Relaxed point defects in MgIn2Te4 (I-4)

Each is one defect in a periodic cell, named by the atoms that it adds and removes. Nearby atoms may have rearranged, and its site needn't be the most stable one. Unless it was free, the lattice is the bulk crystal's, which may come from another functional.

One Te vacancy (In16Mg8Te31, charge +2), relaxed in r2SCAN+rVV10:
55
Lattice="-12.5606 0 0 0 -12.5606 0 -6.2803 -6.2803 12.4863" pbc="T T T"
Mg -6.231 -6.235 0.031
In -9.355 -3.19 0.032
In -3.185 -3.19 0.031
Mg -6.209 -0.086 0.093
Te -1.744 -7.65 1.581
Te -7.99 -7.683 1.743
Te -10.795 -4.895 1.728
Te -8.012 -1.426 1.724
Te -1.738 -1.449 1.74
Te -4.519 -11.181 1.762
Te -4.566 -4.872 1.78
In -6.241 -9.446 3.14
In -12.522 -3.167 3.116
In -6.31 -3.149 3.146
In -13.015 -8.995 3.59
Te -10.834 -13.954 4.495
Te -8.036 -11.102 4.514
Te -14.263 -4.849 4.549
Te -4.59 -14.005 4.565
Te -14.322 -11.173 4.584
Te -10.838 -7.679 4.593
Te -4.552 -7.707 4.556
Te -8.002 -4.875 4.572
Mg -9.41 -15.666 6.217
In -6.332 -12.571 6.212
Mg -3.142 -3.147 6.243
In -12.501 -12.577 6.26
Mg -9.411 -9.449 6.291
Mg -3.205 -9.423 6.302
In -6.274 -6.287 6.257
In -12.561 -6.194 6.309
Te -13.972 -14.288 7.929
Te -4.955 -10.823 7.935
Te -13.951 -8.016 7.935
Te -4.872 -4.543 7.947
Te -7.699 -14.287 7.958
Te -11.153 -10.833 7.969
Te -7.689 -8.011 7.964
Te -11.13 -4.477 7.959
In -15.692 -12.494 9.241
In -15.721 -6.295 9.279
In -9.435 -6.261 9.308
In -9.427 -12.567 9.362
Te -17.368 -14.273 10.72
Te -17.306 -8.092 10.737
Te -13.881 -17.301 10.762
Te -7.699 -17.127 10.787
Te -11.148 -14.265 10.815
Te -13.968 -10.882 10.778
Te -7.721 -10.864 10.819
Te -11.104 -7.986 10.788
In -15.207 -15.32 12.053
Mg -6.661 -6.734 12.1
In -9.472 -15.764 12.484
Mg -18.747 -12.531 12.462

One Te vacancy (In16Mg8Te31, charge -2), relaxed in r2SCAN+rVV10:
55
Lattice="-12.5606 0 0 0 -12.5606 0 -6.2803 -6.2803 12.4863" pbc="T T T"
In -3.139 -9.319 0.036
Mg -12.575 -6.37 0.05
Mg -6.381 -6.328 0.041
In -3.07 -3.074 0.017
In -9.767 -10.096 0.09
Mg -12.156 -12.001 0.368
Te -8.128 -7.949 1.509
Te -1.551 -1.31 1.615
Te -4.555 -11.126 1.682
Te -10.846 -4.85 1.705
Te -4.587 -4.812 1.669
Te -7.992 -1.367 1.66
Te -1.694 -7.737 1.783
In -12.539 -10.022 2.696
In -6.323 -9.386 3.038
In -12.542 -3.087 3.097
In -6.318 -3.121 3.105
Te -11.009 -7.982 4.375
Te -4.598 -7.708 4.522
Te -8.034 -4.864 4.5
Te -4.588 -14.01 4.555
Te -10.876 -13.905 4.552
Te -7.984 -11.084 4.566
Te -14.228 -4.792 4.568
Te -14.451 -11.188 4.656
In -12.487 -6.397 6.125
Mg -9.41 -15.656 6.185
Mg -9.467 -9.36 6.208
In -6.291 -6.263 6.213
Mg -15.68 -15.681 6.278
In -12.659 -12.522 6.262
In -6.27 -12.523 6.259
Mg -3.193 -9.409 6.261
Te -11.063 -4.623 7.842
Te -7.697 -14.281 7.927
Te -11.122 -10.838 7.933
Te -13.971 -8.027 7.902
Te -7.701 -7.991 7.929
Te -4.838 -4.583 7.93
Te -13.988 -14.276 8.008
Te -4.894 -10.793 8.002
In -15.743 -12.556 9.413
In -9.406 -12.542 9.365
In -15.602 -6.269 9.359
In -9.32 -6.217 9.403
Te -13.901 -17.093 10.692
Te -11.146 -14.226 10.785
Te -7.681 -10.871 10.837
Te -14.008 -10.815 10.819
Te -11.06 -7.935 10.793
Te -7.653 -17.077 10.906
Te -17.34 -14.261 10.878
Te -17.423 -7.694 10.995
Mg -12.552 -18.778 12.427
In -15.748 -9.377 12.483

One Te vacancy (In16Mg8Te31, charge +1, atomic moments summing to 0.5 μB), relaxed in r2SCAN+rVV10:
55
Lattice="-12.5606 0 0 0 -12.5606 0 -6.2803 -6.2803 12.4863" pbc="T T T"
Mg -6.214 -6.23 0.047
In -9.344 -3.195 0.032
In -3.182 -3.22 0.028
Mg -6.204 -0.1 0.097
Te -1.774 -7.605 1.517
Te -4.517 -11.162 1.724
Te -7.986 -7.695 1.734
Te -10.803 -4.904 1.697
Te -1.727 -1.468 1.717
Te -8.018 -1.419 1.726
Te -4.569 -4.862 1.81
In -6.236 -9.456 3.136
In -12.505 -3.168 3.111
In -6.319 -3.139 3.172
In -13.44 -8.626 4.026
Te -10.827 -13.97 4.512
Te -14.359 -11.285 4.535
Te -8.019 -11.104 4.531
Te -10.797 -7.676 4.549
Te -4.578 -14.002 4.561
Te -4.548 -7.75 4.585
Te -14.212 -4.85 4.573
Te -8.012 -4.894 4.558
Mg -9.398 -15.68 6.221
In -12.56 -12.578 6.223
In -6.303 -12.558 6.223
In -6.287 -6.309 6.25
Mg -15.684 -3.147 6.238
Mg -15.705 -9.521 6.263
Mg -9.432 -9.405 6.257
In -12.435 -6.196 6.291
Te -7.682 -14.29 7.949
Te -11.155 -10.847 7.921
Te -13.923 -8.014 7.894
Te -4.861 -4.562 7.924
Te -13.97 -14.307 7.952
Te -4.936 -10.815 7.954
Te -7.693 -8.019 7.976
Te -11.106 -4.449 8.001
In -15.685 -12.508 9.249
In -15.702 -6.327 9.238
In -9.441 -12.57 9.332
In -9.428 -6.262 9.323
Te -17.357 -14.288 10.72
Te -17.291 -8.092 10.737
Te -13.882 -17.338 10.756
Te -7.693 -17.127 10.784
Te -11.165 -14.249 10.799
Te -13.955 -10.887 10.778
Te -7.732 -10.864 10.783
Te -11.104 -8 10.789
In -15.178 -15.324 12.028
Mg -6.646 -6.722 12.093
Mg -18.778 -12.556 12.444
In -9.448 -15.712 12.475

One Mg vacancy (In16Mg7Te32, charge -2), relaxed in r2SCAN+rVV10:
55
Lattice="-12.5606 0 0 0 -12.5606 0 -6.2803 -6.2803 12.4863" pbc="T T T"
In -9.464 -9.507 0.043
Mg -12.552 -6.277 0.006
Mg -6.279 -6.275 0.005
In -3.108 -3.076 0.047
Te -11.011 -11.213 1.538
Te -1.546 -1.358 1.508
Te -4.545 -11.139 1.678
Te -8 -7.718 1.673
Te -1.716 -7.701 1.685
Te -10.829 -4.852 1.688
Te -4.553 -4.864 1.698
Te -7.998 -1.422 1.66
In -12.478 -9.436 3.029
In -12.637 -3.114 3.019
In -6.29 -9.451 3.076
In -6.269 -3.112 3.072
Te -10.876 -14.034 4.532
Te -4.55 -13.983 4.541
Te -14.246 -11.078 4.533
Te -8.018 -11.138 4.538
Te -7.969 -4.812 4.546
Te -10.844 -7.699 4.556
Te -4.596 -7.745 4.552
Te -14.266 -4.849 4.551
Mg -9.435 -15.7 6.248
In -12.564 -12.561 6.204
In -6.289 -12.566 6.24
Mg -9.41 -9.403 6.239
Mg -3.137 -3.152 6.235
Mg -15.69 -9.422 6.25
In -12.562 -6.283 6.25
In -6.286 -6.278 6.251
Te -13.989 -14.268 7.929
Te -11.116 -10.864 7.918
Te -4.868 -10.827 7.946
Te -13.981 -8.013 7.949
Te -7.716 -7.989 7.949
Te -11.125 -4.57 7.945
Te -4.826 -4.578 7.931
Te -7.688 -14.32 7.956
In -15.714 -12.559 9.365
In -9.398 -12.572 9.363
In -15.731 -6.346 9.425
In -9.373 -6.221 9.441
Te -13.987 -17.124 10.783
Te -17.399 -14.269 10.803
Te -11.107 -14.261 10.813
Te -14.012 -10.85 10.804
Te -7.72 -10.855 10.8
Te -11.131 -7.999 10.783
Te -7.612 -17.375 11.014
Te -17.501 -7.735 10.995
In -9.321 -15.752 12.418
In -15.801 -9.361 12.408
Mg -12.549 -6.277 12.469

One Mg vacancy (In16Mg7Te32, charge -1, atomic moments summing to 0.6 μB), relaxed in r2SCAN+rVV10:
55
Lattice="-12.5606 0 0 0 -12.5606 0 -6.2803 -6.2803 12.4863" pbc="T T T"
In -9.488 -9.489 0.05
Mg -12.563 -6.259 0.009
Te -1.756 -1.261 1.527
Te -10.976 -11.216 1.592
Te -8.013 -7.678 1.646
Te -4.602 -11.117 1.705
Te -1.698 -7.709 1.694
Te -4.528 -4.88 1.686
Te -10.852 -4.813 1.686
Te -7.996 -1.424 1.667
In -12.619 -3.027 2.973
In -12.471 -9.43 3.066
In -6.319 -9.386 3.091
In -6.262 -3.132 3.058
Te -10.884 -13.978 4.522
Te -4.522 -14.011 4.513
Te -14.261 -11.065 4.545
Te -8.008 -11.123 4.525
Te -4.589 -7.705 4.548
Te -14.231 -4.781 4.534
Te -7.978 -4.811 4.526
Te -10.825 -7.686 4.554
Mg -9.422 -15.671 6.21
In -12.588 -12.553 6.222
In -6.239 -12.532 6.194
Mg -9.418 -9.41 6.241
In -6.294 -6.259 6.242
In -12.52 -6.227 6.243
Mg -15.69 -9.387 6.254
Mg -15.71 -3.157 6.27
Te -13.975 -14.287 7.95
Te -7.673 -14.281 7.903
Te -11.132 -10.853 7.925
Te -4.853 -10.825 7.94
Te -7.695 -8.002 7.931
Te -13.979 -7.943 7.922
Te -4.882 -4.56 7.968
Te -11.066 -4.539 7.971
In -9.384 -12.557 9.329
In -15.714 -12.575 9.365
In -15.755 -6.321 9.423
In -9.371 -6.278 9.43
Te -11.207 -7.996 10.745
Te -14.021 -17.115 10.788
Te -17.434 -14.265 10.811
Te -11.011 -14.326 10.793
Te -13.97 -10.894 10.791
Te -7.718 -10.83 10.79
Te -17.463 -7.919 10.877
Te -7.612 -17.781 11.365
In -15.727 -9.391 12.409
Mg -12.576 -18.819 12.47
In -9.286 -15.799 12.474
Mg -12.505 -12.613 12.457
In -9.469 -9.383 12.452

One In vacancy (In15Mg8Te32, charge -3), relaxed in r2SCAN+rVV10:
55
Lattice="-12.5606 0 0 0 -12.5606 0 -6.2803 -6.2803 12.4863" pbc="T T T"
Mg -6.268 -12.552 0.003
In -9.473 -9.45 0.023
Mg -12.563 -6.278 0.013
In -3.112 -3.136 0.018
Mg -12.57 -12.555 0.063
Te -4.507 -11.142 1.683
Te -7.957 -7.728 1.671
Te -1.719 -7.703 1.674
Te -10.828 -4.87 1.676
Te -4.608 -4.857 1.687
Te -1.682 -1.466 1.74
Te -8.02 -1.406 1.676
Te -10.886 -11.124 1.761
In -6.254 -9.454 3.115
In -6.3 -3.109 3.12
In -12.43 -3.11 3.243
In -12.695 -9.466 3.261
Te -4.565 -14.002 4.544
Te -7.991 -11.112 4.544
Te -10.838 -7.683 4.517
Te -14.283 -4.873 4.522
Te -4.563 -7.753 4.584
Te -8.01 -4.8 4.579
Te -11.113 -13.916 4.819
Te -14.022 -11.209 4.847
Mg -9.481 -15.576 6.197
In -6.286 -12.567 6.245
Mg -15.656 -9.54 6.208
In -12.565 -6.29 6.222
In -6.287 -6.273 6.231
Mg -15.594 -15.662 6.278
Mg -9.493 -9.435 6.277
Te -11.184 -11.042 7.635
Te -13.935 -14.038 7.669
Te -13.974 -8.024 7.943
Te -7.709 -8.001 7.93
Te -11.15 -4.551 7.925
Te -4.828 -4.551 7.901
Te -7.69 -14.289 7.956
Te -4.892 -10.839 7.955
In -15.692 -12.702 9.229
In -9.452 -12.401 9.2
In -15.659 -6.264 9.32
In -9.464 -6.295 9.322
Te -11.105 -14.198 10.715
Te -14.045 -10.904 10.741
Te -7.74 -17.182 10.801
Te -13.984 -17.104 10.805
Te -17.443 -14.275 10.822
Te -7.695 -10.849 10.813
Te -11.142 -8.013 10.801
Te -17.394 -7.923 10.806
In -9.443 -15.645 12.435
Mg -12.567 -12.56 12.428
In -15.696 -9.445 12.455

One In vacancy (In15Mg8Te32, charge -2, atomic moments summing to 0.6 μB), relaxed in r2SCAN+rVV10:
55
Lattice="-12.5606 0 0 0 -12.5606 0 -6.2803 -6.2803 12.4863" pbc="T T T"
Mg -12.576 -12.546 0.034
In -9.468 -9.436 0.005
In -3.123 -3.135 0.012
Te -4.524 -11.151 1.679
Te -10.867 -11.139 1.733
Te -7.978 -7.719 1.676
Te -1.729 -7.748 1.698
Te -10.883 -4.869 1.661
Te -4.585 -4.865 1.691
Te -8.006 -1.416 1.684
Te -1.681 -1.449 1.728
In -6.27 -9.449 3.1
In -6.28 -3.119 3.122
In -12.62 -9.461 3.243
In -12.445 -3.088 3.238
Te -8.011 -11.119 4.531
Te -10.83 -7.622 4.493
Te -14.285 -4.823 4.539
Te -4.562 -13.989 4.571
Te -4.519 -7.812 4.575
Te -7.961 -4.866 4.552
Te -10.944 -13.963 4.725
Te -13.643 -11.21 5.144
In -6.305 -12.558 6.244
Mg -15.607 -9.568 6.24
Mg -9.486 -9.392 6.204
In -12.574 -6.263 6.22
In -6.243 -6.323 6.226
Mg -9.448 -3.111 6.173
Mg -15.585 -15.631 6.315
Te -13.898 -14.046 7.741
Te -11.341 -10.804 7.687
Te -7.752 -14.265 7.943
Te -4.88 -10.844 7.945
Te -7.709 -8.031 7.923
Te -11.141 -4.552 7.923
Te -4.85 -4.545 7.896
Te -13.995 -7.976 7.95
In -9.593 -12.464 9.14
In -15.691 -12.681 9.259
In -9.452 -6.304 9.309
In -15.702 -6.248 9.344
Te -11.182 -14.228 10.721
Te -7.747 -17.168 10.78
Te -13.992 -17.114 10.8
Te -17.45 -14.275 10.802
Te -14.064 -10.882 10.767
Te -7.801 -10.91 10.756
Te -11.141 -8.022 10.78
Te -17.421 -7.943 10.798
In -9.462 -15.658 12.422
Mg -12.583 -12.541 12.448
Mg -6.332 -12.574 12.477
In -15.723 -9.429 12.479
Mg -12.561 -6.293 12.477

One interstitial Te atom (In16Mg8Te33, charge -2), loosely relaxed in r2SCAN+rVV10:
57
Lattice="-12.5606 0 0 0 -12.5606 0 -6.2803 -6.2803 12.4863" pbc="T T T"
Mg -6.44 -12.579 0.039
In -3.404 -9.262 0.001
In -9.563 -3.079 0.014
Mg -12.543 -12.215 0.082
Mg -0.154 -6.483 0.153
Te -10.248 -11.422 1.435
Te -12.599 -9.327 1.52
Te -8.05 -7.631 1.607
Te -1.721 -1.31 1.61
Te -4.722 -11.095 1.685
Te -10.971 -4.856 1.685
Te -4.578 -4.742 1.653
Te -2.235 -7.467 1.773
Te -7.963 -1.579 1.769
In -6.405 -9.354 3.115
In -12.656 -3.081 3.075
In -6.225 -3.159 3.35
In -11.639 -10.202 4.105
Te -8.115 -4.873 4.548
Te -10.971 -13.944 4.551
Te -4.539 -13.795 4.563
Te -14.513 -11.244 4.618
Te -4.715 -7.664 4.607
Te -14.372 -4.735 4.568
Te -8.068 -11.001 4.666
Te -10.655 -7.328 4.7
Mg -9.483 -15.646 6.201
Mg -3.207 -9.418 6.22
In -12.582 -6.137 6.239
Mg -3.244 -15.595 6.266
In -12.746 -12.567 6.283
In -6.284 -12.419 6.283
Mg -9.536 -9.253 6.338
In -6.45 -6.282 6.318
Te -7.757 -14.208 7.895
Te -14.045 -7.924 7.86
Te -4.962 -4.512 7.927
Te -14.08 -14.304 8.031
Te -11.24 -10.82 7.951
Te -4.945 -10.676 8.019
Te -11.23 -4.364 7.951
Te -7.793 -7.949 8.123
In -15.771 -12.464 9.316
In -9.488 -12.502 9.344
In -15.78 -6.253 9.325
In -9.559 -6.128 9.356
Te -13.912 -17.173 10.63
Te -17.43 -14.178 10.742
Te -11.322 -14.119 10.723
Te -7.904 -16.999 10.83
Te -7.726 -10.923 10.85
Te -14.102 -10.738 10.781
Te -17.532 -7.857 10.824
Te -11.21 -7.907 10.781
In -15.614 -15.669 12.298
In -9.433 -9.335 12.419
Mg -12.619 -12.389 12.482

One interstitial Te atom (In16Mg8Te33, charge -1, atomic moments summing to 0.5 μB), loosely relaxed in r2SCAN+rVV10:
57
Lattice="-12.5606 0 0 0 -12.5606 0 -6.2803 -6.2803 12.4863" pbc="T T T"
In -9.559 -3.118 0.028
Mg -6.394 -12.58 0.051
Mg -12.578 -12.226 0.122
Mg -0.167 -6.39 0.067
Te -12.764 -9.174 1.418
Te -10.348 -11.379 1.608
Te -2.356 -7.377 1.592
Te -4.677 -11.096 1.7
Te -8.043 -7.616 1.658
Te -10.983 -4.879 1.701
Te -4.606 -4.719 1.651
Te -1.74 -1.305 1.667
Te -7.994 -1.543 1.751
In -6.372 -9.352 3.118
In -12.637 -3.076 3.092
In -6.266 -3.13 3.263
In -11.784 -10.025 3.916
Te -14.346 -4.781 4.547
Te -10.921 -13.955 4.564
Te -4.584 -13.865 4.581
Te -14.365 -11.187 4.617
Te -4.662 -7.665 4.592
Te -8.048 -4.84 4.582
Te -8.043 -11.016 4.653
Te -10.689 -7.462 4.725
Mg -9.456 -15.651 6.241
Mg -3.171 -9.398 6.226
Mg -3.241 -15.661 6.25
In -12.685 -12.619 6.308
In -6.309 -12.462 6.299
In -6.379 -6.288 6.32
In -12.611 -6.182 6.261
Mg -9.435 -9.296 6.386
Te -11.229 -10.812 7.923
Te -14.039 -7.943 7.922
Te -11.221 -4.423 7.946
Te -14.09 -14.332 7.994
Te -7.75 -14.22 7.953
Te -4.91 -10.709 7.977
Te -4.941 -4.52 7.961
Te -7.719 -7.962 8.118
In -15.745 -12.482 9.311
In -9.535 -6.186 9.335
In -9.492 -12.487 9.355
In -15.769 -6.251 9.372
Te -11.381 -14.113 10.644
Te -13.954 -17.151 10.732
Te -17.412 -14.173 10.749
Te -7.907 -17.028 10.804
Te -7.73 -10.842 10.791
Te -14.095 -10.743 10.782
Te -11.207 -7.925 10.784
Te -17.522 -7.835 10.894
In -15.666 -15.656 12.401
In -9.761 -15.585 12.378
In -9.418 -9.311 12.431
Mg -12.629 -12.417 12.475

One interstitial Mg atom (In16Mg9Te32, charge +2), relaxed in r2SCAN+rVV10:
57
Lattice="-12.5606 0 0 0 -12.5606 0 -6.2803 -6.2803 12.4863" pbc="T T T"
Mg -12.559 -12.547 0
Te -1.529 -7.86 1.518
Te -4.757 -4.697 1.515
Te -10.801 -11.186 1.699
Te -4.539 -11.176 1.723
Te -8.038 -7.697 1.69
Te -10.795 -4.875 1.71
Te -8.037 -1.376 1.676
Te -1.734 -1.395 1.71
In -6.378 -9.507 3.014
In -12.467 -3.061 3.017
Mg -3.149 -6.284 3.112
In -12.468 -9.522 3.2
In -6.379 -3.029 3.196
Te -14.275 -11.157 4.549
Te -10.825 -7.704 4.541
Te -8.018 -4.851 4.531
Te -10.819 -13.968 4.55
Te -4.571 -13.962 4.553
Te -8.03 -11.15 4.551
Te -4.712 -7.901 4.72
Te -14.134 -4.67 4.714
Mg -9.43 -15.696 6.256
Mg -3.22 -15.606 6.341
In -12.551 -12.581 6.255
In -6.301 -12.543 6.257
Mg -15.615 -9.519 6.342
Mg -9.404 -9.421 6.259
In -12.492 -6.371 6.322
In -6.358 -6.193 6.317
Te -7.687 -14.301 7.948
Te -11.146 -10.832 7.932
Te -11.146 -4.554 7.949
Te -13.96 -14.288 7.97
Te -4.876 -10.841 7.961
Te -13.967 -8.024 7.999
Te -7.688 -8.01 7.96
Te -4.868 -4.549 7.986
In -15.703 -12.564 9.343
In -9.42 -12.562 9.314
In -9.421 -6.28 9.341
In -15.701 -6.284 9.385
Te -11.147 -14.263 10.747
Te -13.983 -17.129 10.792
Te -7.712 -17.138 10.776
Te -17.415 -14.278 10.756
Te -7.702 -10.853 10.752
Te -14.002 -10.839 10.759
Te -17.431 -7.986 10.793
Te -11.142 -7.978 10.765
In -9.518 -15.785 12.397
Mg -12.668 -12.635 12.392
Mg -18.734 -12.48 12.4
In -9.338 -9.33 12.39
In -15.727 -15.715 12.461
In -15.695 -9.411 12.463
Mg -12.556 -6.286 12.48

One interstitial Mg atom (In16Mg9Te32, charge +1, atomic moments summing to 0.6 μB), relaxed in r2SCAN+rVV10:
57
Lattice="-12.5606 0 0 0 -12.5606 0 -6.2803 -6.2803 12.4863" pbc="T T T"
Mg -6.301 -0.034 0
Te -4.772 -4.68 1.541
Te -1.485 -7.903 1.568
Te -8.03 -7.714 1.641
Te -10.794 -11.195 1.693
Te -4.55 -11.157 1.682
Te -10.812 -4.855 1.666
Te -8.019 -1.388 1.708
Te -1.732 -1.417 1.66
In -6.376 -9.5 3.007
In -12.476 -3.06 3.013
Mg -3.135 -6.288 3.075
In -12.42 -9.573 3.389
In -6.381 -3.032 3.38
Te -14.407 -11.274 4.549
Te -10.707 -7.576 4.537
Te -8.171 -4.961 4.531
Te -10.841 -13.97 4.563
Te -4.459 -13.815 4.551
Te -8.022 -11.13 4.567
Te -4.722 -7.885 4.709
Te -14.138 -4.665 4.715
Mg -3.211 -15.544 6.319
In -12.613 -12.591 6.251
In -6.256 -12.515 6.254
Mg -15.645 -9.554 6.32
Mg -9.395 -9.367 6.251
In -12.445 -6.349 6.311
In -6.426 -6.198 6.297
Mg -9.46 -3.173 6.25
Te -7.684 -14.303 7.893
Te -11.148 -10.828 7.886
Te -13.967 -8.028 7.938
Te -4.867 -4.546 7.919
Te -13.955 -14.304 8.02
Te -4.889 -10.816 8.01
Te -7.678 -8.021 8.004
Te -11.164 -4.537 8
In -9.416 -12.563 9.27
In -15.701 -6.283 9.333
In -15.707 -12.56 9.358
In -9.423 -6.278 9.357
Te -11.127 -14.251 10.741
Te -7.694 -10.876 10.728
Te -13.978 -17.153 10.766
Te -7.703 -17.134 10.775
Te -17.417 -14.286 10.756
Te -13.999 -10.835 10.763
Te -17.417 -7.976 10.772
Te -11.144 -7.985 10.767
In -15.736 -15.761 12.446
In -9.479 -15.742 12.409
Mg -12.631 -12.613 12.395
Mg -18.769 -12.517 12.41
In -9.359 -9.391 12.38
Mg -18.814 -18.818 12.482
In -15.671 -9.369 12.469

One interstitial In atom (In17Mg8Te32, charge +3), loosely relaxed in r2SCAN+rVV10:
57
Lattice="-12.5606 0 0 0 -12.5606 0 -6.2803 -6.2803 12.4863" pbc="T T T"
Te -1.514 -7.882 1.505
Te -4.781 -4.669 1.499
Te -10.803 -11.189 1.694
Te -4.53 -11.186 1.73
Te -8.053 -7.69 1.701
Te -10.782 -4.882 1.715
Te -8.038 -1.372 1.666
Te -1.747 -1.386 1.719
In -6.397 -9.527 2.975
In -12.448 -3.043 2.977
In -3.154 -6.278 3.091
In -12.438 -9.55 3.246
In -6.412 -2.993 3.242
Te -4.567 -13.946 4.547
Te -14.275 -11.172 4.546
Te -10.815 -7.694 4.537
Te -8.025 -4.86 4.524
Te -10.826 -13.978 4.552
Te -8.023 -11.143 4.555
Te -4.716 -7.908 4.736
Te -14.124 -4.67 4.729
Mg -9.436 -15.701 6.26
In -12.549 -12.588 6.264
In -6.3 -12.539 6.265
Mg -9.396 -9.419 6.264
In -6.374 -6.151 6.345
Mg -3.257 -15.587 6.355
Mg -15.568 -9.541 6.363
In -12.473 -6.418 6.356
Te -7.684 -14.305 7.944
Te -11.149 -10.827 7.93
Te -13.962 -14.301 7.968
Te -4.874 -10.826 7.957
Te -13.963 -8.035 8.033
Te -7.672 -8.011 7.961
Te -11.16 -4.554 7.951
Te -4.868 -4.539 8.011
In -15.705 -12.566 9.337
In -9.421 -12.564 9.296
In -9.417 -6.28 9.332
In -15.7 -6.281 9.404
Te -11.156 -14.261 10.725
Te -7.694 -10.856 10.726
Te -13.976 -17.12 10.794
Te -7.713 -17.129 10.77
Te -17.422 -14.275 10.762
Te -14 -10.845 10.764
Te -17.436 -7.987 10.795
Te -11.135 -7.983 10.762
In -9.561 -15.809 12.366
Mg -12.693 -12.674 12.377
Mg -18.714 -12.444 12.384
In -9.295 -9.308 12.359
Mg -6.286 -18.824 12.483
In -15.727 -15.715 12.459
In -15.697 -9.41 12.456
Mg -12.551 -6.286 12.473

One interstitial In atom (In17Mg8Te32, charge +1), relaxed in r2SCAN+rVV10:
57
Lattice="-12.5606 0 0 0 -12.5606 0 -6.2803 -6.2803 12.4863" pbc="T T T"
In -3.186 -3.152 0.019
Mg -6.297 -6.232 0.056
Te -1.463 -7.895 1.332
Te -10.725 -11.247 1.6
Te -8.12 -7.669 1.635
Te -1.774 -1.347 1.649
Te -4.616 -11.123 1.708
Te -10.842 -4.806 1.667
Te -7.981 -1.422 1.676
Te -4.52 -4.908 1.776
In -6.54 -9.52 2.99
In -12.476 -2.951 2.982
In -12.411 -9.568 3.056
In -6.267 -3.134 3.101
In -14.654 -7.375 4.187
Te -10.799 -13.9 4.525
Te -4.621 -13.92 4.527
Te -14.275 -11.136 4.488
Te -10.867 -7.673 4.508
Te -8.069 -4.786 4.496
Te -8.128 -11.192 4.557
Te -4.973 -7.939 4.712
Te -14.085 -4.493 4.717
Mg -9.434 -15.644 6.238
In -12.57 -12.548 6.214
Mg -9.458 -9.39 6.229
Mg -3.259 -15.546 6.311
In -6.336 -12.524 6.255
Mg -15.691 -9.475 6.28
In -12.471 -6.234 6.342
In -6.474 -6.163 6.3
Te -13.959 -14.271 7.928
Te -11.191 -10.797 7.916
Te -4.902 -4.536 7.931
Te -7.725 -14.265 7.962
Te -4.858 -10.85 7.957
Te -13.987 -7.976 7.961
Te -7.738 -8.014 7.95
Te -11.071 -4.514 8.004
In -15.657 -12.552 9.342
In -9.461 -12.518 9.318
In -15.721 -6.253 9.338
In -9.449 -6.344 9.394
Te -13.98 -17.106 10.727
Te -17.425 -14.243 10.699
Te -7.768 -10.778 10.737
Te -17.428 -7.977 10.744
Te -7.759 -17.147 10.758
Te -11.204 -14.181 10.776
Te -13.974 -10.832 10.792
Te -11.194 -8.014 10.813
Mg -18.734 -12.407 12.315
In -9.572 -15.767 12.362
In -15.734 -15.692 12.379
In -15.688 -9.375 12.435
Mg -6.299 -6.274 12.433
Mg -12.59 -18.822 12.459

One interstitial In atom (In17Mg8Te32, charge +2, atomic moments summing to 0.6 μB), relaxed in r2SCAN+rVV10:
57
Lattice="-12.5606 0 0 0 -12.5606 0 -6.2803 -6.2803 12.4863" pbc="T T T"
Te -1.458 -7.939 1.408
Te -4.798 -4.663 1.494
Te -10.788 -11.201 1.691
Te -4.549 -11.19 1.724
Te -8.058 -7.708 1.69
Te -10.784 -4.859 1.709
Te -8.045 -1.368 1.668
Te -1.732 -1.377 1.715
In -6.455 -9.579 3.002
In -12.388 -2.976 3.007
In -12.451 -9.537 3.194
In -3.082 -6.308 3.186
In -6.395 -3.011 3.205
Te -4.587 -13.939 4.55
Te -14.265 -11.157 4.548
Te -10.833 -7.698 4.535
Te -8.028 -4.845 4.528
Te -10.755 -13.913 4.574
Te -8.088 -11.212 4.559
Te -4.839 -8.01 4.763
Te -14.013 -4.507 4.789
Mg -9.424 -15.694 6.272
In -12.537 -12.571 6.264
In -6.319 -12.538 6.272
Mg -15.622 -9.538 6.347
Mg -9.417 -9.429 6.251
In -12.476 -6.353 6.334
In -6.392 -6.2 6.325
Mg -3.244 -15.561 6.358
Te -13.944 -14.293 7.964
Te -7.686 -14.302 7.969
Te -11.152 -10.817 7.954
Te -4.878 -10.848 7.972
Te -13.977 -8.014 7.979
Te -7.689 -8.042 7.955
Te -11.127 -4.557 7.97
Te -4.873 -4.558 7.968
In -15.691 -12.576 9.334
In -9.423 -12.558 9.321
In -9.411 -6.31 9.336
In -15.704 -6.281 9.383
Te -17.416 -14.277 10.744
Te -11.156 -14.259 10.745
Te -7.712 -17.154 10.758
Te -13.984 -17.126 10.784
Te -13.998 -10.839 10.75
Te -7.706 -10.842 10.751
Te -17.43 -7.985 10.788
Te -11.148 -7.985 10.765
In -9.543 -15.824 12.365
Mg -12.69 -12.649 12.392
Mg -18.7 -12.449 12.375
In -15.684 -9.409 12.45
In -9.331 -9.316 12.395
Mg -6.282 -18.824 12.481
In -15.738 -15.717 12.45
Mg -12.557 -6.29 12.471
